Relaxed point defects in HfLiAg3Te4 (P-43m)

Each is one defect in a periodic cell, named by the atoms that it adds and removes. Nearby atoms may have rearranged, and its site needn't be the most stable one. Unless it was free, the lattice is the bulk crystal's, which may come from another functional.

One interstitial H atom (Ag18HHf6Li6Te24, charge +1), loosely relaxed in r2SCAN+rVV10:
55
Lattice="-6.4431 -6.4431 6.4431 -6.4431 6.4431 6.4431 -6.4431 0 -12.8862" pbc="T T T"
Ag -6.434 -0.1 -9.62
Te -8.007 1.588 -8.059
Ag -9.665 0.033 -6.458
Hf -12.887 -0.005 -6.433
Hf -6.44 -0.009 -6.421
Ag -3.226 -0.017 -6.386
Ag -12.918 3.198 -6.366
Te -14.454 -1.656 -4.86
Te -8.068 -1.596 -4.867
Te -11.293 1.575 -4.821
Te -4.864 1.571 -4.809
Te -11.414 -4.728 -4.711
Ag -12.891 -0.049 -3.223
Ag -6.475 -0.032 -3.199
Li -9.682 3.182 -3.183
Li -9.414 -2.962 -2.911
Te -4.867 -1.603 -1.568
Te -14.48 1.569 -1.609
Te -8.058 1.575 -1.58
Te -11.314 -1.583 -1.544
Te -11.276 4.815 -1.546
Ag -16.05 -0.125 -0.082
Ag -12.882 -3.246 0.024
Ag -6.449 -3.24 0.032
Hf -12.893 0.001 0.046
Ag -9.674 0.008 0.043
Hf -6.468 -0.012 0.025
Ag -3.262 0.012 0.024
Hf -0.076 -0.017 0.018
Ag -12.911 3.199 0.018
Ag -6.472 3.21 0.005
H -16.229 1.177 1.24
Te -14.481 -1.629 1.632
Te -8.053 -1.61 1.62
Te -1.635 -1.588 1.62
Te -11.31 1.595 1.629
Te -4.879 1.6 1.614
Te -8.041 4.827 1.636
Li -3.268 -3.259 3.247
Li -9.704 -3.205 3.217
Ag -12.886 -0.016 3.248
Ag -6.489 0.02 3.231
Li -3.24 3.196 3.211
Li -9.685 3.219 3.257
Te -4.835 -1.55 4.814
Te -8.062 -4.874 4.855
Te -11.299 -1.613 4.869
Te -14.486 1.551 4.886
Te -8.056 1.596 4.89
Te -4.911 4.845 4.897
Ag -6.425 -3.208 6.327
Hf -12.886 -0.032 6.479
Ag -9.658 -0.04 6.463
Te -11.278 1.569 8.053
Ag -12.888 0.007 9.67

One interstitial H atom (Ag18HHf6Li6Te24, charge -1), loosely relaxed in r2SCAN+rVV10:
55
Lattice="-6.4431 -6.4431 6.4431 -6.4431 6.4431 6.4431 -6.4431 0 -12.8862" pbc="T T T"
Ag -6.493 0.015 -9.661
Te -8.052 1.651 -8.047
Ag -9.699 0.083 -6.461
Hf -6.471 0.06 -6.447
Te -11.378 -4.807 -4.843
Te -14.509 -1.545 -4.817
Te -8.086 -1.485 -4.826
Te -11.339 1.622 -4.83
Li -8.67 -4.198 -4.333
Ag -6.456 0.081 -3.214
Li -9.72 3.226 -3.188
Ag -12.92 0.043 -3.13
Te -14.567 1.69 -1.665
Te -8.071 -4.811 -1.564
Te -11.306 -1.563 -1.61
Te -4.897 -1.539 -1.586
Te -8.08 1.615 -1.573
Te -11.33 4.894 -1.587
Ag -9.7 -6.408 0.004
Ag -6.482 -3.177 0.011
Ag -12.902 -3.11 -0.012
Ag -16.151 0.022 0.011
Ag -9.77 0.025 0.001
Hf -6.499 0.037 0.019
Hf -0.044 0.026 -0.013
Ag -3.268 0.057 0.005
Ag -12.913 3.28 0.032
Ag -6.484 3.252 0
Hf -13.029 0.146 0.133
H -14.103 1.216 1.225
Te -11.314 -4.794 1.579
Te -14.565 -1.678 1.649
Te -8.086 -1.555 1.602
Te -1.646 -1.561 1.582
Te -4.896 1.632 1.614
Te -8.071 4.888 1.596
Te -11.215 1.674 1.659
Li -9.716 -3.182 3.209
Li -3.278 -3.168 3.222
Ag -12.91 0.011 3.24
Ag -6.49 0.025 3.234
Li -9.691 3.285 3.248
Te -8.081 -4.809 4.841
Te -11.314 -1.569 4.866
Te -4.888 -1.544 4.871
Te -8.072 1.627 4.866
Ag -6.505 -3.17 6.442
Hf -12.915 0.028 6.443
Ag -9.693 0.031 6.462
Hf -6.483 0.039 6.474
Ag -6.466 3.252 6.452
Te -11.333 1.629 8.036
Li -9.684 -3.188 9.672
Ag -12.922 0.036 9.664
Te -11.331 -1.562 11.286

One interstitial H atom (Ag36HHf12Li12Te48, atomic moments summing to 0.7 μB), relaxed in r2SCAN+rVV10:
109
Lattice="6.4431 12.8862 6.4431 6.4431 6.4431 -12.8862 -6.4431 12.8862 -6.4431" pbc="T T T"
Ag 0.049 19.205 -16.187
Te 1.658 17.633 -14.562
Te 4.838 20.908 -14.485
Hf 0.067 19.229 -12.966
Ag 3.299 25.659 -12.986
Ag 3.299 12.781 -12.903
Ag 0.085 16.012 -12.95
Ag 3.278 19.201 -12.948
Te 4.959 11.184 -11.354
Te -1.531 17.634 -11.374
Te 4.949 17.631 -11.391
Te 1.66 20.824 -11.379
Te 4.927 24.095 -11.361
Te 1.66 14.392 -11.33
Ag 6.57 12.795 -9.76
Ag 0.053 19.241 -9.756
Ag 6.532 19.24 -9.763
Li 3.298 22.446 -9.76
Li 3.293 9.585 -9.724
Ag 0.027 12.851 -9.675
Li -3.15 15.988 -9.745
Li 3.328 16.015 -9.747
Ag 6.523 25.677 -9.73
Te 8.151 11.2 -8.157
Te 4.923 7.936 -8.121
Te 1.641 11.221 -8.139
Te 4.95 14.384 -8.148
Te 8.119 17.645 -8.135
Te 1.686 17.66 -8.146
Te 4.955 20.851 -8.127
Te 1.68 24.081 -8.126
Te 8.116 24.099 -8.085
Te 4.93 27.269 -8.094
Te -1.544 14.419 -8.017
Ag 0.14 9.527 -6.597
Ag 6.571 9.571 -6.588
Ag 3.357 12.712 -6.609
Ag 3.297 6.332 -6.543
Ag -3.166 12.695 -6.478
Hf 6.551 12.779 -6.548
Ag 0.192 16.029 -6.473
Ag 6.532 16.01 -6.535
Hf 0.094 19.24 -6.543
Hf 6.534 19.242 -6.536
Ag 9.738 19.233 -6.529
Ag 3.316 19.251 -6.55
Ag 0.08 22.458 -6.532
Ag 6.517 22.471 -6.489
Ag 3.298 25.665 -6.514
Hf 6.518 25.685 -6.49
Hf 0.033 12.826 -6.401
Te -1.533 10.99 -4.973
Te 4.96 11.16 -4.955
Te 1.889 14.377 -4.977
Te 4.935 17.647 -4.954
Te 1.68 7.919 -4.935
H -0.837 13.728 -4.892
Te -4.806 14.361 -4.918
Te 8.131 14.384 -4.941
Te 11.35 17.627 -4.937
Te -1.492 17.663 -4.916
Te 1.686 20.834 -4.948
Te 8.124 20.828 -4.924
Te 4.924 24.103 -4.887
Li -2.116 14.971 -4.424
Ag 0.072 6.34 -3.305
Li 3.312 9.575 -3.324
Ag 6.532 12.779 -3.33
Ag -0.067 12.927 -3.333
Li 9.74 15.986 -3.299
Li 3.345 16.063 -3.263
Ag 6.531 19.221 -3.314
Ag 0.102 19.255 -3.302
Li 3.294 22.442 -3.298
Li -3.186 9.526 -3.248
Te 1.587 11.267 -1.798
Te 1.676 4.754 -1.684
Te -1.533 7.911 -1.663
Te 4.919 7.944 -1.674
Te 4.946 14.373 -1.695
Te 8.104 17.622 -1.676
Te 1.676 17.653 -1.673
Te -1.512 20.824 -1.675
Te 4.93 20.803 -1.687
Te 1.644 24.078 -1.701
Ag 0.09 9.586 -0.153
Ag 3.273 12.765 -0.163
Ag 0.091 3.121 -0.095
Hf 0.083 6.338 -0.079
Ag 3.305 6.33 -0.083
Hf 0.05 12.816 -0.105
Hf 6.517 12.777 -0.092
Ag 0.094 16.037 -0.063
Ag 6.51 16.003 -0.071
Hf 0.074 19.235 -0.076
Ag 3.299 19.236 -0.069
Hf 6.515 19.213 -0.076
Ag 0.075 22.451 -0.079
Hf 0.058 25.658 -0.095
Te 1.677 7.969 1.471
Te 4.887 11.191 1.474
Te 1.688 14.371 1.478
Te 8.097 14.367 1.517
Te 4.915 17.63 1.521
Te 1.667 20.827 1.519
Li 3.303 9.553 3.141
Ag 6.468 12.78 3.122
Li 3.266 16.015 3.152
Te 4.917 14.391 4.768
